Relaxed surfaces of Zr6Hg2O (Fm-3m)

Miller indices refer to the conventional cell with roughly a = 8.9 Å. A slab's termination, or an adsorbate's site, needn't be the most stable one. Unless it was free, the lattice is the bulk crystal's, which may come from another functional.

A (111) slab (12 Hg, 6 O and 36 Zr atoms), relaxed in r2SCAN:
54
Lattice="6.3141 0 0 0 10.9363 0 0 0 30.4663" pbc="T T F"
O 0 10.886 7.918
Zr 1.594 0.968 8.772
Zr 4.72 0.968 8.772
Zr 3.157 3.717 8.808
Zr 1.6 6.345 8.826
Zr 4.715 6.345 8.826
Zr 0 9.009 8.789
Hg 0 3.64 8.889
Hg 3.157 9.117 8.906
Zr 3.157 0.052 11.339
Zr 1.637 2.708 11.323
Zr 4.677 2.708 11.323
Zr 0 5.539 11.313
Zr 1.53 8.168 11.346
Zr 4.784 8.168 11.346
Hg 3.157 5.473 11.407
Hg 0 10.934 11.369
O 0 3.656 12.625
O 3.157 9.111 12.66
Hg 3.157 1.821 13.944
Zr 0 1.789 13.955
Zr 1.608 4.574 13.966
Zr 4.706 4.574 13.966
Hg 0 7.291 13.952
Zr 3.157 7.251 13.982
Zr 1.54 10.049 13.975
Zr 4.774 10.049 13.975
Zr 1.54 0.887 16.492
Zr 4.774 0.887 16.492
Hg 0 3.645 16.514
Zr 3.157 3.685 16.484
Zr 1.608 6.362 16.501
Zr 4.706 6.362 16.501
Zr 0 9.147 16.511
Hg 3.157 9.115 16.522
O 3.157 1.825 17.807
O 0 7.28 17.842
Hg 0 0.003 19.097
Zr 1.53 2.768 19.12
Zr 4.784 2.768 19.12
Hg 3.157 5.464 19.059
Zr 1.637 8.229 19.143
Zr 4.677 8.229 19.143
Zr 3.157 10.885 19.128
Zr 0 5.397 19.154
Hg 3.157 1.819 21.56
Zr 1.6 4.591 21.64
Zr 4.715 4.591 21.64
Hg 0 7.296 21.577
Zr 0 1.927 21.677
Zr 3.157 7.22 21.658
Zr 1.594 9.968 21.694
Zr 4.72 9.968 21.694
O 0 0.051 22.548

A (111) slab (6 Hg, 3 O and 18 Zr atoms), relaxed in r2SCAN with the first 9 atoms held:
27
Lattice="6.3141 0 0 -3.157 5.4682 0 0 0 29.1774" pbc="T T F"
O 0 3.645 12.655
Hg 3.157 1.823 13.944
Zr 0 1.782 13.973
Zr -1.614 4.577 13.973
Zr 1.614 4.577 13.973
Zr 1.543 0.891 16.493
Zr 4.771 0.891 16.493
Hg 0 3.645 16.522
Zr 3.157 3.686 16.493
O 0 0 7.806
Zr 1.594 0.92 8.764
Zr 4.72 0.92 8.764
Zr 3.157 3.628 8.764
Hg 0 3.645 8.921
Zr 3.157 0.061 11.349
Zr 1.631 2.704 11.349
Zr 4.683 2.704 11.349
Hg 0 0 11.366
O 3.157 1.823 17.825
Hg 0 0 19.066
Zr -1.529 2.763 19.144
Zr 1.529 2.763 19.144
Zr 0 5.411 19.144
Zr 0 1.807 21.627
Hg 3.157 1.823 21.579
Zr -1.592 4.565 21.627
Zr 1.592 4.565 21.627

A (100) slab (6 Hg, 3 O and 18 Zr atoms), relaxed in r2SCAN with the first 9 atoms held:
27
Lattice="6.3141 0 0 0 6.3141 0 0 0 26.2117" pbc="T T F"
Hg 3.157 0 12.015
Hg 0 3.157 12.015
Zr 3.157 3.157 11.965
Zr 0 0 12.065
Zr 1.543 1.543 14.247
Zr 4.771 1.543 14.247
O 3.157 3.157 14.247
Zr 1.543 4.771 14.247
Zr 4.771 4.771 14.247
Zr 3.157 3.157 7.52
Zr 0 0 7.672
Hg 3.157 0 7.663
Hg 0 3.157 7.663
Zr 1.636 1.636 9.705
Zr 4.678 1.636 9.705
Zr 1.636 4.678 9.705
Zr 4.678 4.678 9.705
O 0 0 9.841
Zr 0 0 16.526
Hg 3.157 0 16.476
Hg 0 3.157 16.476
Zr 3.157 3.157 16.516
Zr 1.582 1.582 18.673
Zr 4.732 1.582 18.673
Zr 1.582 4.732 18.673
Zr 4.732 4.732 18.673
O 0 0 18.993

A (110) slab (8 Hg, 4 O and 24 Zr atoms), relaxed in r2SCAN:
36
Lattice="6.3141 0 0 0 8.9295 0 0 0 27.5576" pbc="T T F"
Zr 1.616 0 7.716
Zr 4.699 0 7.716
Zr 3.157 2.343 9.004
Zr 3.157 6.587 9.004
O 3.157 4.465 9.094
Hg 0 2.168 9.163
Hg 0 6.761 9.163
Zr 1.669 0 10.625
Zr 4.645 0 10.625
Zr 1.534 4.465 10.625
Zr 4.78 4.465 10.625
O 0 0 12.171
Hg 3.157 2.265 12.172
Hg 3.157 6.664 12.172
Zr 0 2.313 12.264
Zr 0 6.616 12.264
Zr 1.618 0 13.789
Zr 4.696 0 13.789
Zr 1.539 4.465 13.769
Zr 4.775 4.465 13.769
Zr 3.157 2.151 15.294
Zr 3.157 6.778 15.294
Hg 0 2.2 15.386
O 3.157 4.465 15.386
Hg 0 6.73 15.386
Zr 1.623 0 16.932
Zr 4.691 0 16.932
Zr 1.488 4.465 16.933
Zr 4.826 4.465 16.933
Hg 3.157 2.296 18.394
Hg 3.157 6.633 18.394
O 0 0 18.464
Zr 0 2.122 18.553
Zr 0 6.808 18.553
Zr 1.541 4.465 19.841
Zr 4.773 4.465 19.841

A (331) slab (10 Hg, 5 O and 30 Zr atoms), relaxed in r2SCAN with the first 18 atoms held:
45
Lattice="6.3141 0 0 3.157 13.7612 0 0 0 26.1984" pbc="T T F"
Hg 3.157 3.621 11.563
Zr 6.314 3.67 11.551
Zr 4.7 10.51 11.597
Zr 7.928 10.51 11.597
O 6.314 1.449 12.075
Zr 1.543 6.148 12.553
Zr 4.771 6.148 12.553
Zr 3.157 12.988 12.599
Hg 6.314 13.037 12.587
Zr 1.614 1.819 13.646
Zr 4.7 1.819 13.646
Zr 3.157 8.74 13.6
Hg 6.314 8.691 13.611
O 3.157 6.518 14.123
Zr 3.157 4.297 14.647
Hg 6.314 4.346 14.636
Zr 4.7 11.218 14.601
Zr 7.928 11.218 14.601
Zr 1.573 0.374 7.687
Zr 4.741 0.374 7.687
O 3.157 4.953 8.309
Zr 3.157 2.881 8.468
Hg 6.314 2.871 8.594
Zr 1.561 5.485 9.522
Zr 4.753 5.485 9.522
Zr 6.314 12.206 9.517
Hg 3.157 12.367 9.603
O 6.314 10.154 10.095
Zr 1.662 1.062 10.529
Zr 4.652 1.062 10.529
Zr 6.314 8.077 10.504
Hg 3.157 7.929 10.656
Hg 6.314 0.041 15.55
Zr 4.83 6.882 15.64
Zr 7.798 6.882 15.64
Zr 6.314 13.71 15.71
O 6.314 11.624 16.082
Zr 1.577 2.549 16.636
Zr 4.738 2.549 16.636
Hg 3.157 9.335 16.6
Zr 6.314 9.545 16.658
Hg 3.157 5.085 17.6
Zr 6.314 4.997 17.665
Zr 4.794 7.527 18.464
Zr 7.835 7.527 18.464
